Relaxed crystal structures

LaZrF7 (P21), relaxed in r2SCAN+rVV10:
{"group": "P2_1", "cell": {"a": 6.356, "b": 5.791, "c": 8.494, "beta": 102.04}, "sites": [["La", "2a", 0.1596, 0.25, 0.1857], ["Zr", "2a", 0.6914, 0.7615, 0.2775], ["F", "2a", 0.6401, 0.7674, 0.035], ["F", "2a", 0.7497, 0.7499, 0.5184], ["F", "2a", 0.9457, 0.5522, 0.2834], ["F", "2a", 0.8781, 0.045, 0.285], ["F", "2a", 0.4716, 0.5065, 0.2625], ["F", "2a", 0.4483, 0.983, 0.2784], ["F", "2a", 0.0693, 0.9096, 0.0361]]}

CaZrF6 (P42/m), relaxed in r2SCAN+rVV10:
{"group": "P4_2/m", "cell": {"a": 5.143, "c": 7.557}, "sites": [["Zr", "2e", 0, 0, 0.25], ["Ca", "2b", 0.5, 0.5, 0], ["F", "4j", 0.1388, 0.1905, 0], ["F", "8k", 0.6919, 0.2213, 0.1835]]}

CaZrF6 (P21/m), relaxed in r2SCAN+rVV10:
{"group": "P2_1/m", "cell": {"a": 5.973, "b": 6.713, "c": 4.693, "beta": 86.84}, "sites": [["Zr", "2e", 0.3675, 0.25, 0.0429], ["Ca", "2e", 0.8666, 0.25, 0.4624], ["F", "2e", 0.5111, 0.25, 0.6448], ["F", "2e", 0.0675, 0.25, 0.8702], ["F", "4f", 0.1871, 0.0648, 0.3299], ["F", "4f", 0.6441, 0.0668, 0.1429]]}

CaZrF6 (Pmn21), relaxed in r2SCAN+rVV10:
{"group": "Pmn2_1", "cell": {"a": 6.707, "b": 5.953, "c": 4.686}, "sites": [["Zr", "2a", 0, 0.1092, 0.059], ["Ca", "2a", 0, 0.6158, 0.4733], ["F", "2a", 0, 0.2689, 0.6817], ["F", "2a", 0, 0.7902, 0.9191], ["F", "4b", 0.1891, 0.9434, 0.3632], ["F", "4b", 0.1828, 0.3761, 0.173]]}

LaZrF7 (P21/m), relaxed in r2SCAN+rVV10:
{"group": "P2_1/m", "cell": {"a": 6.68, "b": 7.241, "c": 4.799, "beta": 86.25}, "sites": [["La", "2e", 0.8187, 0.25, 0.9582], ["Zr", "2e", 0.2912, 0.25, 0.5271], ["F", "4f", 0.1313, 0.0717, 0.8168], ["F", "4f", 0.2907, 0.0157, 0.3053], ["F", "2e", -0.0065, 0.25, 0.405], ["F", "2e", 0.583, 0.25, 0.3513], ["F", "2e", 0.4605, 0.25, 0.8586]]}
